Relaxed surfaces of Mg2ZnO3 (Cmc21)

Miller indices refer to the conventional cell with roughly a = 9.8 Å, b = 5.7 Å, c = 5.1 Å. A slab's termination, or an adsorbate's site, needn't be the most stable one. Unless it was free, the lattice is the bulk crystal's, which may come from another functional.

A (110) slab (12 Mg, 18 O and 6 Zn atoms), relaxed in r2SCAN:
36
Lattice="5.1317 0 0 0 5.6468 0 0 0 27.367" pbc="T T F"
O 1.939 0.954 7.195
O 4.514 4.7 7.195
Mg 0.055 0.822 7.259
Zn 2.672 4.897 7.424
Mg 2.558 1.91 8.764
O 4.533 1.879 8.756
O 1.961 3.769 8.834
Mg 5.124 3.752 8.761
Zn 5.117 0.932 10.408
O 1.982 0.953 10.407
O 4.539 4.684 10.42
Mg 2.559 4.721 10.458
Zn 2.549 1.885 12.05
O 4.544 1.879 12.042
O 1.971 3.779 12.074
Mg 5.125 3.754 12.05
O 1.973 0.938 13.694
Mg 5.126 0.938 13.662
Mg 2.561 4.706 13.705
O 4.539 4.706 13.673
Mg 2.559 1.89 15.317
O 4.537 1.865 15.293
O 1.978 3.765 15.325
Zn 5.115 3.759 15.317
Mg 5.125 0.923 16.909
O 1.973 0.96 16.947
Zn 2.551 4.712 16.959
O 4.547 4.692 16.96
O 4.527 1.875 18.533
Mg 2.558 1.892 18.606
Mg 5.124 3.734 18.603
O 1.967 3.765 18.611
Zn 0.107 0.747 19.943
Mg 2.621 4.822 20.108
O 1.948 0.944 20.172
O 4.505 4.69 20.172

A (100) slab (12 Mg, 18 O and 6 Zn atoms), relaxed in r2SCAN with the first 12 atoms held:
36
Lattice="5.1317 0 0 0 5.6454 0 0 0 27.3655" pbc="T T F"
Mg 0 1.875 12.051
O 1.979 1.892 12.065
Mg 2.566 3.771 12.051
O 4.544 3.753 12.065
Mg 2.566 0.948 13.688
O 4.544 0.93 13.674
Mg 0 4.697 13.688
O 1.979 4.715 13.674
O 1.983 1.879 15.315
Zn 5.121 1.877 15.315
Zn 2.555 3.769 15.315
O 4.549 3.766 15.315
O 4.52 0.933 7.2
O 1.954 4.713 7.2
Mg 2.636 0.827 7.311
Mg 0.071 4.818 7.311
O 1.968 1.891 8.786
Mg 5.123 1.884 8.773
Mg 2.557 3.762 8.773
O 4.534 3.755 8.786
Zn 2.555 0.94 10.433
O 4.549 0.949 10.423
O 1.983 4.696 10.423
Zn 5.121 4.705 10.433
Mg 2.567 0.939 16.929
Mg 0.001 4.707 16.929
O 4.549 0.945 16.967
O 1.983 4.7 16.967
Mg 0.001 1.91 18.618
O 1.968 1.876 18.561
Mg 2.567 3.735 18.618
O 4.534 3.77 18.561
Zn 2.663 0.751 19.992
Zn 0.097 4.894 19.992
O 4.505 0.961 20.183
O 1.94 4.684 20.183

A (310) slab (16 Mg, 24 O and 8 Zn atoms), relaxed in r2SCAN:
48
Lattice="5.1317 0 0 0 9.7789 0 0 0 23.7449" pbc="T T F"
O 1.953 0.012 7.222
O 1.96 3.268 7.244
O 1.971 6.518 7.218
Mg 0.095 3.266 7.362
Mg 0.083 9.754 7.361
Zn 0.151 6.52 7.522
Zn 2.522 8.163 8.039
Mg 2.551 1.637 8.05
O 4.529 1.623 8.07
Mg 2.559 4.89 8.054
O 4.527 4.877 8.142
O 4.522 8.15 8.146
O 1.972 1.624 9.975
Zn 5.125 1.622 10.013
O 1.966 4.909 9.984
Mg 5.127 4.877 10.048
O 1.954 8.152 10.014
Mg 5.12 8.15 10.046
Mg 2.546 0.004 10.909
Zn 2.536 3.262 10.897
O 4.534 3.25 10.935
Mg 2.547 6.53 10.922
O 4.527 6.513 10.938
O 4.525 9.776 10.946
O 1.959 0.001 12.799
Mg 5.113 3.247 12.823
O 1.961 3.265 12.807
O 1.968 6.527 12.809
Zn 5.102 6.516 12.848
Mg 5.112 9.773 12.836
Mg 2.555 1.627 13.699
O 4.52 1.625 13.731
Mg 2.561 4.9 13.697
Zn 2.559 8.155 13.732
O 4.531 4.868 13.761
O 4.538 8.154 13.77
O 1.956 1.627 15.599
O 1.961 4.9 15.602
Zn 5.088 1.614 15.706
Mg 5.125 4.887 15.691
Mg 5.117 8.14 15.695
O 1.964 8.155 15.675
Zn 2.717 3.258 16.223
Mg 2.649 0.024 16.384
Mg 2.661 6.511 16.383
O 4.537 3.259 16.527
O 4.526 6.51 16.501
O 4.519 9.765 16.523

A (010) slab (16 Mg, 24 O and 8 Zn atoms), relaxed in r2SCAN:
48
Lattice="5.1317 0 0 0 9.7813 0 0 0 23.7499" pbc="T T F"
O 4.522 1.647 7.22
O 4.538 4.891 7.239
O 4.522 8.134 7.22
Mg 2.653 1.633 7.375
Mg 2.653 8.148 7.375
Zn 2.723 4.891 7.532
Zn 5.08 0 8.018
O 1.96 0 8.091
Mg 5.125 3.26 8.056
Mg 5.125 6.521 8.056
O 1.961 3.249 8.151
O 1.961 6.532 8.151
Zn 2.553 0 10.023
O 4.525 0 9.992
O 4.531 3.247 9.983
O 4.531 6.534 9.983
Mg 2.561 3.256 10.059
Mg 2.561 6.525 10.059
Mg 5.113 1.616 10.905
O 1.968 4.891 10.943
Zn 5.102 4.891 10.9
Mg 5.113 8.166 10.905
O 1.959 1.632 10.955
O 1.959 8.15 10.955
Mg 2.547 1.616 12.845
O 4.525 1.632 12.795
Zn 2.536 4.891 12.85
O 4.534 4.891 12.807
O 4.525 8.15 12.795
Mg 2.547 8.166 12.845
Zn 5.119 0 13.727
Mg 5.126 3.256 13.691
Mg 5.126 6.525 13.691
O 1.959 0 13.758
O 1.965 3.247 13.767
O 1.965 6.534 13.767
O 4.527 3.249 15.599
O 4.527 6.532 15.599
Zn 2.514 0 15.732
O 4.526 0 15.659
Mg 2.559 3.26 15.694
Mg 2.559 6.521 15.694
Zn 0.158 4.891 16.218
Mg 0.087 1.633 16.375
Mg 0.087 8.148 16.375
O 1.956 1.647 16.53
O 1.972 4.891 16.51
O 1.956 8.134 16.53

A (100) slab (24 Mg, 36 O and 12 Zn atoms), relaxed in r2SCAN:
72
Lattice="5.1317 0 0 0 11.2908 0 0 0 28.9919" pbc="T T F"
O 1.942 7.509 7.163
O 4.506 9.433 7.178
Zn 0.106 7.732 7.379
Zn 2.669 9.208 7.391
Mg 2.549 6.475 8.696
O 4.531 6.532 8.747
Mg 5.115 10.461 8.713
O 1.965 10.403 8.764
O 4.519 0.985 8.87
Mg 0.074 4.729 8.938
O 1.953 4.658 8.851
Mg 2.64 0.913 8.956
O 1.977 7.523 10.338
Mg 2.555 3.771 10.438
O 4.527 3.752 10.449
Mg 5.122 7.532 10.387
Mg 2.556 9.404 10.406
O 4.543 9.414 10.357
O 1.962 1.893 10.467
Mg 5.12 1.875 10.456
Zn 2.541 6.593 11.998
O 4.543 6.598 12.01
O 1.977 10.339 12.031
Zn 5.106 10.344 12.019
Zn 2.554 0.937 12.102
O 4.542 0.941 12.096
O 1.976 4.705 12.073
Zn 5.12 4.708 12.081
O 1.973 7.541 13.649
Mg 5.126 7.529 13.639
O 1.972 1.886 13.731
Mg 5.126 1.87 13.717
O 4.538 3.748 13.699
Mg 2.563 3.764 13.683
Mg 2.557 9.42 13.672
O 4.539 9.407 13.68
O 4.538 0.927 15.343
O 1.972 4.72 15.293
Mg 5.128 4.704 15.309
Mg 2.56 6.598 15.275
O 4.538 6.582 15.261
Mg 5.123 10.339 15.32
O 1.973 10.352 15.312
Mg 2.56 0.939 15.353
Zn 2.555 3.76 16.911
O 4.542 3.763 16.919
O 1.976 7.527 16.896
Zn 5.12 7.531 16.89
O 1.977 1.87 16.982
Zn 5.107 1.875 16.994
Zn 2.54 9.415 16.973
O 4.542 9.42 16.961
O 1.961 4.716 18.543
Mg 2.555 6.593 18.536
O 4.528 6.575 18.525
Mg 2.557 0.936 18.604
Mg 5.121 4.697 18.554
O 1.978 10.345 18.635
Mg 5.122 10.355 18.586
O 4.543 0.945 18.654
Mg 0.074 7.555 20.036
Mg 2.64 3.739 20.054
O 4.519 3.81 20.141
O 1.953 7.483 20.122
O 1.965 1.936 20.245
O 4.53 9.356 20.228
Mg 5.115 1.994 20.296
Mg 2.549 9.298 20.279
Zn 2.671 0.736 21.613
Zn 0.103 10.551 21.601
O 4.507 0.959 21.829
O 1.94 10.326 21.814
